Relaxed structures: Cmc21 Bi2GeO5(110) on I-42d CdSiAs2(110)

2 cells of Bi2GeO5(110) on 2 of CdSiAs2(110), with [1-10] along [1-10]; the film is strained by +1.9% and +0.5% in the plane and −0.4% along its normal. The learned potential PET-MAD placed the film on the substrate, for up to three pairs of terminations. DFT then relaxed up to 6 Å on each side of the interface, with the rest of the substrate held and the rest of the film rigid, and the same atoms of each slab alone.

The interface (44 As, 32 Bi, 22 Cd, 16 Ge, 80 O and 22 Si atoms), relaxed in r2SCAN+rVV10:
216
Lattice="5.0663 6.6295 0 -8.675 6.6295 0 0 0 57.6" pbc="T T F"
As -4.194 6.015 7.269
As 2.677 6.015 7.269
As -0.189 2.437 7.764
As -1.994 9.067 7.764
Cd -4.653 3.59 8.163
Cd 2.218 3.59 8.163
Si -2.309 6.768 8.22
Si 4.561 6.768 8.22
As -0.794 5.722 9.65
As -2.598 12.351 9.65
Cd -5.139 6.607 9.738
Cd 1.731 6.607 9.738
Si -0.937 3.349 9.807
Si -2.742 9.979 9.807
As -3.169 2.596 10.068
As -4.973 9.225 10.068
As 0.249 2.643 11.757
As -1.556 9.272 11.757
Cd -8.656 6.646 11.943
Cd -1.786 6.646 11.943
Si 2.505 3.314 11.954
Si 0.701 9.943 11.954
As -4.251 5.673 12.085
As 2.62 5.673 12.085
As -5.16 8.982 13.849
As 1.711 8.982 13.849
Cd -0.902 3.315 14.018
Si -5.24 6.63 14.018
Si 1.631 6.63 14.018
Cd -2.706 9.944 14.018
As -7.488 5.935 14.186
As -0.618 5.935 14.186
As -4.053 5.935 15.935
As 2.818 5.935 15.935
Si 0 0 16.104
Cd -4.337 3.315 16.104
Cd 2.533 3.315 16.104
Si -1.804 6.63 16.104
As 0.08 2.352 16.272
As -1.724 8.982 16.272
As -0.822 5.667 18.021
As -2.627 12.296 18.021
Si -0.902 3.315 18.189
Cd -5.24 6.63 18.189
Cd 1.631 6.63 18.189
Si -2.706 9.944 18.189
As -3.151 2.62 18.358
As -4.955 9.249 18.358
As 0.285 2.62 20.107
As -1.52 9.249 20.107
Cd 0 0 20.275
Si -4.337 3.315 20.275
Si 2.533 3.315 20.275
Cd -1.804 6.63 20.275
As -4.258 5.667 20.444
As 2.613 5.667 20.444
As -5.16 8.982 22.193
As 1.711 8.982 22.193
Cd -0.902 3.315 22.361
Si -5.24 6.63 22.361
Si 1.631 6.63 22.361
Cd -2.706 9.944 22.361
As -7.488 5.935 22.53
As -0.618 5.935 22.53
As -4.018 5.875 24.23
As 2.787 5.96 24.308
Cd 2.478 3.353 24.396
Si 5.053 6.613 24.442
Si -1.788 6.615 24.467
Cd 0.763 9.879 24.511
As 0.046 2.345 24.605
As -1.706 8.964 24.618
As -2.569 12.261 26.311
Cd -5.214 6.686 26.394
Si -0.978 3.34 26.493
As -0.944 5.698 26.476
Cd 1.558 6.495 26.611
As -4.954 9.281 26.597
Si -2.69 9.893 26.552
As -3.188 2.511 26.812
As 0.375 2.531 28.26
Cd 4.821 6.531 28.366
Si -4.48 3.433 28.587
As -4.098 5.727 28.552
Si -5.989 9.883 28.615
As -1.698 9.488 28.67
As 2.496 5.553 28.899
Cd -1.702 6.876 28.973
O -5.378 8.989 29.815
O 1.185 9.468 30.044
O -7.805 6.283 30.265
Bi -0.917 3.556 30.431
O -0.613 5.652 30.456
Bi -5.432 6.929 30.57
O 0.993 3.697 31.391
O -3.358 7.28 31.368
Bi 1.418 5.781 31.479
Ge 0.486 9.579 31.657
Ge -3.71 12.824 31.676
O -0.976 1.14 31.912
O -5.3 4.562 31.929
O 3.762 5.006 31.991
O -0.739 8.438 31.999
Bi -2.979 9.172 32.151
O -3.189 2.816 32.769
O -7.545 6.155 33.019
Bi -2.548 5.784 33.115
Bi 1.674 2.428 33.171
Ge -1.795 1.833 33.365
Ge -6.1 5.198 33.455
O -4.723 9.266 33.64
O -0.452 6.066 33.71
O -0.548 2.927 33.88
O 1.8 4.402 33.909
O -2.541 7.812 33.883
O -4.808 6.206 33.99
O -1.629 10.534 34.432
O 2.704 7.292 34.495
Bi 3.8 5.051 34.68
Bi -0.442 8.318 34.719
Bi 0.123 4.77 35.323
O -2.377 5.137 35.367
Bi -4.221 8.073 35.4
O -6.668 8.462 35.412
O 0.211 6.847 36.236
O -4.127 10.162 36.236
O 2.416 5.227 36.381
O -1.922 8.542 36.381
O 0.969 9.508 36.416
O -3.368 12.823 36.416
Ge -3.27 4.385 36.65
Ge -7.607 7.699 36.65
Bi 2.165 7.375 37.038
Bi -2.173 10.69 37.038
O -0.173 2.263 37.165
O -4.511 5.578 37.165
O -2.154 4.162 38.046
O -6.491 7.476 38.046
Bi 2.914 3.885 38.188
Bi -1.424 7.2 38.188
Ge -0.685 3.27 38.568
Ge -5.022 6.585 38.568
O 0.583 4.424 38.841
O 0.733 7.51 38.843
O -3.754 7.739 38.841
O -3.604 10.825 38.843
O 2.939 5.891 38.983
O -1.399 9.205 38.983
O -1.193 2.174 39.807
O -5.531 5.489 39.807
Bi 4.952 6.534 39.91
Bi 0.615 9.848 39.91
Bi 1.24 6.184 40.468
Bi -3.097 9.499 40.468
O -1.218 6.564 40.552
O -5.555 9.878 40.552
O 1.316 8.293 41.393
O -3.021 11.608 41.393
O 3.521 6.674 41.538
O -0.816 9.988 41.538
O -2.992 4.325 41.573
O -7.329 7.64 41.573
Ge -2.164 5.831 41.807
Ge -6.502 9.146 41.807
Bi -1.796 2.192 42.195
Bi -6.134 5.507 42.195
O 0.932 3.71 42.322
O -3.405 7.024 42.322
O -1.048 5.608 43.203
O -5.386 8.923 43.203
Bi 4.019 5.332 43.344
Bi -0.319 8.646 43.344
Ge 0.421 4.716 43.725
Ge -3.917 8.031 43.725
O 1.689 5.87 43.998
O 1.839 8.957 44
O -2.649 9.185 43.998
O -2.499 12.271 44
O 4.044 7.337 44.14
O -0.293 10.652 44.14
Bi 0.965 1.342 45.008
O -0.088 3.62 44.964
Bi -3.372 4.657 45.008
O -4.426 6.935 44.964
Bi 2.357 7.679 45.668
Bi -1.98 10.994 45.668
O 0.014 8.201 45.799
O -4.324 11.516 45.799
O -1.473 5.734 46.139
O -5.81 9.049 46.139
O -2.625 3.15 46.53
O -6.962 6.465 46.53
O -0.372 1.574 46.742
O -4.71 4.889 46.742
Ge -0.953 7.222 46.843
Ge -5.29 10.537 46.843
Bi -0.765 3.904 47.25
O 1.938 4.845 47.261
Bi -5.102 7.219 47.25
O -2.4 8.159 47.261
O 0 6.743 48.289
O -4.338 10.058 48.289
Bi -0.015 0.483 48.524
Bi -4.352 3.798 48.524
Ge 1.586 5.97 48.62
O 2.759 7.211 48.632
Ge -2.751 9.284 48.62
O -1.578 10.526 48.632
O -2.302 4.834 48.725
O -6.64 8.149 48.725
O -0.289 2.261 49.735
O -4.626 5.576 49.735
O 1.347 4.872 49.949
O -2.99 8.187 49.949
Bi 1.613 2.784 50.323
Bi -2.725 6.099 50.323

The strained slab of Cmc21 Bi2GeO5(110) alone (32 Bi, 16 Ge and 80 O atoms), relaxed in r2SCAN+rVV10:
128
Lattice="5.0663 6.6295 0 -8.675 6.6295 0 0 0 33.6" pbc="T T F"
Bi -1.069 3.739 6.682
Bi -5.407 7.052 6.682
O -3.154 3.426 7.045
O -7.492 6.74 7.045
O -1.058 5.698 7.297
O -5.396 9.011 7.297
O 0.241 3.637 8.287
O -4.097 6.95 8.287
O 0.044 8.075 8.38
Ge 0.927 9.539 8.382
O -4.294 11.389 8.381
Ge -3.411 12.853 8.382
Bi 0.744 5.896 8.497
Bi -3.595 9.21 8.498
O -0.97 0.918 8.716
O -5.307 4.234 8.716
Bi 1.568 2.412 9.74
O -2.954 2.884 9.736
Bi -2.768 5.727 9.74
O -7.292 6.199 9.736
Ge -1.682 1.722 10.159
Ge -6.019 5.037 10.159
O -0.408 5.966 10.264
O -4.748 9.281 10.265
O 1.799 4.402 10.461
O -2.537 7.716 10.462
O -0.368 2.59 10.874
O -4.704 5.905 10.874
O 2.656 7.172 11.192
O -1.681 10.487 11.192
Bi 3.799 5.043 11.325
Bi -0.538 8.357 11.325
Bi 0.146 4.741 12
O -2.282 5.098 12.027
Bi -4.192 8.056 12
O -6.62 8.413 12.027
O 0.206 6.834 12.846
O -4.132 10.149 12.846
O 2.411 5.214 12.991
O -1.927 8.529 12.991
O 0.964 9.495 13.026
O -3.373 12.809 13.026
Ge -3.275 4.371 13.26
Ge -7.612 7.686 13.26
Bi 2.16 7.362 13.648
Bi -2.178 10.677 13.648
O -0.178 2.25 13.775
O -4.516 5.565 13.775
O -2.159 4.149 14.656
O -6.496 7.463 14.656
Bi 2.909 3.872 14.797
Bi -1.429 7.187 14.797
Ge -0.69 3.257 15.178
Ge -5.027 6.572 15.178
O 0.578 4.411 15.451
O 0.728 7.497 15.453
O -3.759 7.725 15.451
O -3.609 10.812 15.453
O 2.934 5.878 15.593
O -1.403 9.192 15.593
O -1.198 2.161 16.417
O -5.536 5.476 16.417
Bi 4.947 6.52 16.52
Bi 0.61 9.835 16.52
Bi 1.235 6.171 17.078
Bi -3.102 9.485 17.078
O -1.223 6.55 17.162
O -5.56 9.865 17.162
O 1.311 8.28 18.003
O -3.026 11.595 18.003
O 3.516 6.66 18.148
O -0.821 9.975 18.148
O -2.997 4.312 18.183
O -7.334 7.626 18.183
Ge -2.169 5.818 18.417
Ge -6.507 9.133 18.417
Bi -1.801 2.179 18.805
Bi -6.139 5.494 18.805
O 0.927 3.697 18.932
O -3.41 7.011 18.932
O -1.053 5.595 19.813
O -5.391 8.91 19.813
Bi 4.014 5.319 19.954
Bi -0.324 8.633 19.954
Ge 0.416 4.703 20.335
Ge -3.922 8.018 20.335
O 1.684 5.857 20.608
O 1.834 8.943 20.61
O -2.654 9.172 20.608
O -2.504 12.258 20.61
O 4.039 7.324 20.75
O -0.298 10.639 20.75
Bi 0.96 1.329 21.617
O -0.093 3.607 21.574
Bi -3.377 4.643 21.617
O -4.431 6.922 21.574
Bi 2.352 7.666 22.278
Bi -1.985 10.981 22.278
O 0.009 8.188 22.409
O -4.329 11.502 22.409
O -1.478 5.721 22.749
O -5.815 9.036 22.749
O -2.63 3.137 23.14
O -6.967 6.452 23.14
O -0.377 1.561 23.352
O -4.715 4.875 23.352
Ge -0.958 7.209 23.453
Ge -5.295 10.524 23.453
Bi -0.77 3.891 23.86
O 1.933 4.831 23.87
Bi -5.107 7.206 23.86
O -2.405 8.146 23.87
O -0.005 6.73 24.899
O -4.343 10.044 24.899
Bi -0.02 0.47 25.134
Bi -4.357 3.785 25.134
Ge 1.581 5.956 25.23
O 2.754 7.198 25.242
Ge -2.756 9.271 25.23
O -1.583 10.513 25.242
O -2.307 4.821 25.335
O -6.645 8.136 25.335
O -0.294 2.248 26.345
O -4.631 5.563 26.345
O 1.342 4.859 26.559
O -2.995 8.174 26.559
Bi 1.608 2.771 26.933
Bi -2.73 6.086 26.933
